Relaxed point defects in SnS (Pnma)

Each is one defect in a periodic cell, named by the atoms that it adds and removes. Nearby atoms may have rearranged, and its site needn't be the most stable one. Unless it was free, the lattice is the bulk crystal's, which may come from another functional.

One interstitial S atom (S25Sn24), relaxed in HSE06:
49
Lattice="0 -3.956 -8.8889 0 -11.868 0 -11.1759 0 -4.4445" pbc="T T T"
Sn -9.868 -14.816 -12.794
Sn -9.768 -10.854 -12.753
S -9.565 -12.9 -10.971
S -9.501 -8.9 -10.999
S -9.563 -4.956 -11.047
Sn -6.959 -12.89 -10.559
Sn -6.868 -8.897 -10.62
Sn -6.961 -4.995 -10.539
Sn -1.431 -5.028 -9.298
Sn -1.406 -12.719 -9.243
S -3.945 -8.847 -9.068
S -4.063 -4.923 -9.008
S -3.971 -12.766 -8.817
S -6.94 -10.896 -8.793
S -7.188 -6.992 -8.819
S -7.194 -3.019 -8.8
Sn -9.484 -10.874 -8.393
Sn -9.812 -6.923 -8.305
Sn -9.799 -2.976 -8.311
Sn -4.31 -6.89 -7.323
Sn -4.179 -10.779 -7.178
Sn -4.24 -2.989 -7.19
S -1.707 -6.816 -7.072
S -1.659 -3.105 -7.008
S -1.545 -10.836 -6.9
S -9.41 -12.875 -6.581
S -9.455 -8.935 -6.595
S -9.521 -4.976 -6.516
Sn -6.858 -12.928 -6.185
Sn -6.89 -8.881 -6.16
Sn -6.912 -5.004 -6.09
Sn -1.376 -5.002 -5.201
Sn -1.303 -12.917 -5.085
Sn -1.313 -8.882 -5.099
S -3.892 -12.788 -4.574
S -3.915 -8.836 -4.579
S -3.951 -4.937 -4.559
S -7.248 -10.921 -4.482
S -7.136 -3.013 -4.365
S -7.174 -7.002 -4.327
Sn -9.734 -2.945 -3.933
S -0.965 -10.915 -3.266
Sn -4.755 -10.833 -3.083
Sn -4.162 -6.908 -2.775
Sn -4.149 -2.947 -2.799
S -1.584 -2.944 -2.395
S -1.583 -6.956 -2.3
S -2.397 -10.733 -1.828
Sn -1.333 -4.917 -0.605

One interstitial S atom (S25Sn24, charge -1, atomic moments summing to 0.6 μB), relaxed in HSE06:
49
Lattice="0 -3.956 -8.8889 0 -11.868 0 -11.1759 0 -4.4445" pbc="T T T"
Sn -9.875 -14.807 -12.81
Sn -9.797 -10.848 -12.747
S -9.567 -4.949 -11.064
S -9.569 -12.884 -10.964
S -9.495 -8.909 -10.981
Sn -6.938 -12.868 -10.562
Sn -6.859 -8.906 -10.609
Sn -6.952 -4.997 -10.545
Sn -1.428 -12.777 -9.273
Sn -1.449 -4.98 -9.31
S -3.934 -8.828 -9.079
S -4.106 -5.001 -8.969
S -3.969 -12.716 -8.785
S -6.824 -10.887 -8.801
S -7.204 -6.994 -8.816
S -7.201 -3.014 -8.821
Sn -9.489 -10.867 -8.437
Sn -9.823 -6.927 -8.311
Sn -9.808 -2.959 -8.314
Sn -4.285 -6.926 -7.28
Sn -4.201 -10.735 -7.188
Sn -4.233 -3 -7.213
S -1.698 -6.847 -7.062
S -1.673 -3.165 -7.054
S -1.553 -10.798 -6.926
S -9.406 -12.874 -6.583
S -9.48 -8.927 -6.597
S -9.519 -4.962 -6.529
Sn -6.853 -12.911 -6.189
Sn -6.913 -8.886 -6.168
Sn -6.912 -5.002 -6.1
Sn -1.379 -5.016 -5.222
Sn -1.306 -12.854 -5.094
Sn -1.305 -8.921 -5.057
S -3.906 -12.766 -4.561
S -3.953 -4.944 -4.574
S -7.272 -10.914 -4.475
S -3.91 -8.858 -4.508
S -7.137 -3.011 -4.377
S -7.188 -6.995 -4.334
Sn -9.744 -2.928 -3.959
S -0.833 -10.952 -3.409
Sn -4.71 -10.841 -3.009
Sn -4.149 -6.9 -2.755
Sn -4.136 -2.946 -2.809
S -1.584 -2.951 -2.418
S -1.58 -6.949 -2.288
S -2.508 -10.785 -1.654
Sn -1.33 -4.9 -0.595

One interstitial S atom (S25Sn24, charge -2), relaxed in HSE06:
49
Lattice="0 -3.956 -8.8889 0 -11.868 0 -11.1759 0 -4.4445" pbc="T T T"
Sn -9.877 -14.817 -12.815
Sn -9.799 -10.833 -12.743
S -9.552 -4.969 -11.07
S -9.553 -12.874 -10.998
S -9.494 -8.911 -10.973
Sn -6.934 -12.816 -10.572
Sn -6.87 -8.921 -10.573
Sn -6.951 -5.033 -10.559
Sn -1.416 -12.686 -9.288
Sn -1.459 -5.026 -9.335
S -3.907 -8.792 -9.113
S -4.111 -5.335 -9.047
S -3.933 -12.346 -8.863
S -7.182 -3.006 -8.88
S -6.819 -10.869 -8.786
S -7.221 -7.01 -8.783
Sn -9.616 -10.898 -8.37
Sn -9.842 -6.938 -8.322
Sn -9.812 -2.96 -8.313
Sn -4.093 -2.982 -7.721
Sn -4.174 -10.573 -7.168
Sn -4.228 -7.011 -7.206
S -1.656 -6.921 -6.992
S -1.585 -3.237 -7.033
S -1.533 -10.732 -6.893
S -9.551 -8.925 -6.555
S -9.493 -4.947 -6.559
S -9.411 -12.92 -6.544
Sn -6.814 -12.922 -6.217
Sn -6.965 -8.901 -6.186
Sn -6.861 -4.993 -6.133
Sn -1.386 -5.032 -5.187
Sn -1.351 -12.818 -5.064
Sn -1.275 -8.959 -4.957
S -3.945 -12.738 -4.577
S -3.941 -4.969 -4.644
S -7.247 -10.928 -4.477
S -3.859 -8.876 -4.384
S -7.186 -6.975 -4.364
S -7.104 -3.023 -4.399
Sn -9.724 -2.94 -3.976
S -0.954 -11.006 -3.325
Sn -4.699 -10.86 -2.966
Sn -4.155 -2.977 -2.872
Sn -4.162 -6.852 -2.726
S -1.579 -2.976 -2.54
S -1.562 -6.896 -2.331
S -2.782 -10.793 -1.151
Sn -1.316 -4.86 -0.636

One interstitial S atom (S25Sn24, charge +4), loosely relaxed in HSE06:
49
Lattice="0 -3.956 -8.8889 0 -11.868 0 -11.1759 0 -4.4445" pbc="T T T"
Sn -9.77 -14.779 -12.646
Sn -9.799 -6.947 -12.639
Sn -10.254 -10.909 -12.331
S -9.584 -4.958 -10.96
S -9.499 -8.944 -10.751
S -9.64 -12.861 -10.668
Sn -6.927 -5.025 -10.509
Sn -6.97 -13.063 -10.391
Sn -7.051 -9.168 -9.986
S -4.386 -9.099 -9.601
S -4.092 -12.843 -9.195
S -4.012 -4.92 -9.123
S -7.196 -7.058 -8.737
S -7.221 -3.229 -8.604
S -7.251 -11.116 -8.499
Sn -9.847 -6.898 -8.331
Sn -9.845 -3.028 -8.252
Sn -9.888 -11.109 -8.19
Sn -4.213 -10.92 -7.514
Sn -4.157 -6.854 -7.395
Sn -4.287 -2.925 -7.389
S -1.694 -10.807 -6.951
S -1.599 -6.931 -6.986
S -1.636 -2.875 -7.009
S -9.719 -5.021 -6.496
S -9.597 -12.992 -6.411
S -9.599 -8.717 -6.424
Sn -6.934 -13.077 -5.965
Sn -6.382 -9.318 -5.96
Sn -6.967 -5.143 -5.71
Sn -1.278 -4.906 -5.307
Sn -1.459 -12.883 -5.137
Sn -1.445 -8.864 -5.132
S -8.288 -7.817 -5.1
S -3.98 -4.828 -4.779
S -4.055 -12.723 -4.703
S -4.131 -8.684 -4.44
S -7.146 -11.101 -4.228
S -7.218 -3.073 -4.175
S -6.555 -6.525 -3.154
Sn -4.051 -6.56 -3
Sn -4.254 -2.825 -2.914
Sn -4.247 -10.887 -2.773
S -1.631 -6.905 -2.6
S -1.634 -2.868 -2.579
S -1.621 -10.823 -2.421
Sn -1.039 -4.875 -0.967
Sn -1.43 -8.908 -0.653
Sn -1.339 -1 -0.71

One interstitial S atom (S25Sn24, charge +3, atomic moments summing to 0.7 μB), relaxed in HSE06:
49
Lattice="0 -3.956 -8.8889 0 -11.868 0 -11.1759 0 -4.4445" pbc="T T T"
Sn -9.767 -14.776 -12.648
Sn -9.825 -6.917 -12.627
Sn -10.205 -10.888 -12.328
S -9.571 -4.928 -10.955
S -9.617 -12.866 -10.683
S -9.564 -8.891 -10.699
Sn -6.911 -4.996 -10.525
Sn -6.951 -13.032 -10.419
Sn -7.096 -9.107 -10.035
S -4.332 -8.969 -9.405
S -4.053 -12.815 -9.213
S -4.016 -4.904 -9.129
S -7.205 -7.027 -8.763
S -7.234 -11.07 -8.56
S -7.201 -3.184 -8.634
Sn -9.904 -6.818 -8.291
Sn -9.878 -11.1 -8.201
Sn -9.828 -3.032 -8.226
Sn -4.185 -10.92 -7.502
Sn -4.27 -6.924 -7.478
Sn -4.249 -2.942 -7.362
S -1.65 -10.825 -6.959
S -1.657 -6.935 -6.99
S -1.605 -2.9 -6.991
S -9.61 -8.748 -6.498
S -9.579 -12.975 -6.412
S -9.69 -4.991 -6.422
Sn -6.915 -13.078 -5.971
Sn -6.352 -9.353 -5.993
Sn -6.95 -5.142 -5.657
Sn -1.353 -4.943 -5.27
Sn -1.452 -8.864 -5.167
Sn -1.435 -12.904 -5.129
S -8.306 -7.888 -5.147
S -4.032 -12.763 -4.702
S -3.989 -4.862 -4.724
S -4.125 -8.775 -4.531
S -7.135 -11.107 -4.248
S -7.222 -3.038 -4.155
S -6.721 -6.448 -3.212
Sn -4.07 -6.722 -2.904
Sn -4.246 -2.894 -2.915
Sn -4.242 -10.898 -2.814
S -1.497 -6.91 -2.59
S -1.62 -2.883 -2.562
S -1.613 -10.833 -2.427
Sn -1.149 -4.911 -0.931
Sn -1.375 -8.89 -0.695
Sn -1.365 -1.005 -0.698
